Relaxed structures: In0.6875Al0.3125As/In0.5Ga0.5Sb on GaSb(110)

Each layer is strained to the substrate's lattice, and an alloy is one quasirandom cell.

Bulk In0.5Ga0.5Sb, strained in its (110) plane (8 Ga, 8 In and 16 Sb atoms), relaxed in r2SCAN+rVV10:
32
Lattice="8.6394 0 0 0 12.218 0 0 0 9.1499" pbc="T T T"
Sb 6.474 4.432 1.029
Sb 2.258 10.663 1.035
Sb 2.158 4.549 1.149
In 4.358 6.198 1.116
In 8.595 6.19 1.105
Sb 6.388 10.558 1.148
Ga 4.362 12.185 1.106
In 8.607 12.215 1.116
Sb 4.323 1.278 3.424
Sb 8.538 7.713 3.427
Sb 8.638 1.391 3.547
In 2.202 3.037 3.472
In 6.439 3.046 3.461
Sb 4.419 7.602 3.541
Ga 6.44 9.237 3.466
In 2.195 9.252 3.459
Sb 2.264 4.667 5.721
Sb 6.474 10.659 5.722
Ga 4.352 12.194 5.746
Sb 6.382 4.549 5.826
Ga 4.365 6.188 5.761
In 8.604 6.195 5.752
Sb 2.158 10.765 5.82
Ga 8.6 12.192 5.757
Sb 8.541 1.499 7.897
Sb 4.323 7.712 7.906
Sb 4.413 1.388 8.002
In 2.195 3.041 7.972
Ga 6.437 3.02 7.965
Sb 0.002 7.82 8.004
Ga 2.197 9.246 7.968
Ga 6.448 9.243 7.978

A superlattice of the two layers (10 Al, 32 As, 16 Ga, 38 In and 32 Sb atoms), relaxed in r2SCAN:
128
Lattice="8.6394 0 0 0 12.218 0 0 0 34.8593" pbc="T T T"
As 6.475 4.467 0.929
In 8.596 6.049 1.01
As 2.166 10.617 0.963
In 4.353 12.084 0.997
As 2.151 4.582 1.072
In 4.352 6.057 1.077
As 6.465 10.499 1.089
In 8.599 12.088 1.071
As 4.314 1.439 3.103
In 6.479 2.957 3.107
As 8.524 7.665 3.083
In 2.154 9.062 3.1
Al 6.482 9.076 3.142
In 2.153 2.967 3.154
As 4.428 7.625 3.22
As 8.636 1.382 3.254
As 6.375 4.659 5.148
As 2.264 4.69 5.172
Al 4.338 6.132 5.198
In 8.624 6.108 5.195
As 2.054 10.626 5.245
As 6.581 10.554 5.172
In 4.332 12.038 5.182
Al 8.625 12.063 5.203
As 8.63 1.388 7.139
As 4.32 7.713 7.135
As 4.324 1.442 7.248
In 2.159 2.978 7.199
In 6.478 2.964 7.172
As 0.001 7.773 7.243
Al 2.155 9.099 7.195
Al 6.484 9.091 7.205
As 2.169 10.53 9.204
As 6.488 4.531 9.281
As 2.149 4.566 9.306
In 4.338 6.105 9.282
In 8.619 6.098 9.291
As 6.469 10.443 9.304
In 4.34 12.05 9.328
In 8.619 12.054 9.299
As 4.318 1.429 11.432
In 2.158 2.975 11.411
In 6.479 2.971 11.411
As 8.533 7.663 11.399
In 2.16 9.061 11.392
Al 6.484 9.075 11.392
As 8.638 1.374 11.48
As 4.426 7.617 11.475
As 2.272 4.674 13.448
Al 4.339 6.112 13.449
As 6.582 10.575 13.401
Al 8.624 12.071 13.448
As 6.368 4.643 13.47
In 8.624 6.081 13.503
As 2.056 10.654 13.505
In 4.336 12.044 13.529
As 4.321 7.744 15.343
As 8.633 1.414 15.365
Al 2.168 9.1 15.412
Al 6.471 9.1 15.4
In 2.177 2.938 15.453
In 6.466 2.927 15.471
As 8.638 7.825 15.498
As 4.328 1.397 15.648
In 8.623 0.022 17.615
In 4.337 6.306 17.58
In 8.62 6.312 17.64
Sb 2.252 10.634 17.595
Sb 2.152 4.606 17.687
Sb 6.486 4.569 17.71
Sb 6.384 10.578 17.663
Ga 4.331 12.211 17.671
Sb 4.321 1.328 19.981
In 2.207 3.107 20.027
Sb 8.547 7.793 19.99
Ga 6.437 9.307 20.013
Sb 0.002 1.445 20.052
In 6.435 3.105 20.08
Sb 4.415 7.661 20.062
In 2.203 9.325 20.067
Ga 4.357 0.046 22.309
Ga 8.597 0.048 22.289
Sb 2.269 4.726 22.284
In 8.605 6.249 22.294
Ga 4.369 6.256 22.298
Sb 6.474 10.722 22.279
Sb 6.381 4.611 22.43
Sb 2.16 10.844 22.41
Sb 8.545 1.564 24.449
In 2.198 3.113 24.546
Sb 4.323 7.775 24.459
Sb 0.004 7.876 24.547
Ga 2.195 9.31 24.548
Ga 6.451 9.304 24.541
Sb 4.416 1.459 24.559
Ga 6.443 3.086 24.565
Ga 4.364 0.024 26.792
In 8.609 0.067 26.826
Sb 6.477 4.495 26.777
In 4.359 6.26 26.826
In 8.595 6.255 26.799
Sb 2.258 10.725 26.766
Sb 2.157 4.61 26.882
Sb 6.393 10.621 26.867
Sb 4.326 1.333 29.099
Sb 8.542 7.796 29.106
In 2.207 3.095 29.212
In 6.439 3.102 29.207
In 2.202 9.324 29.201
Ga 6.44 9.31 29.203
Sb 0.001 1.445 29.273
Sb 4.423 7.668 29.257
Ga 4.356 0.032 31.401
In 8.608 6.273 31.41
Ga 8.599 0.035 31.492
Sb 2.263 4.738 31.454
Ga 4.37 6.267 31.489
Sb 6.475 10.7 31.494
Sb 6.394 4.623 31.558
Sb 2.161 10.814 31.582
Sb 4.41 1.512 33.588
Sb 8.539 1.542 33.658
In 2.172 3.147 33.742
Ga 6.455 3.128 33.733
Sb 4.317 7.749 33.673
Sb 0.006 7.824 33.707
Ga 2.179 9.3 33.757
Ga 6.462 9.28 33.784
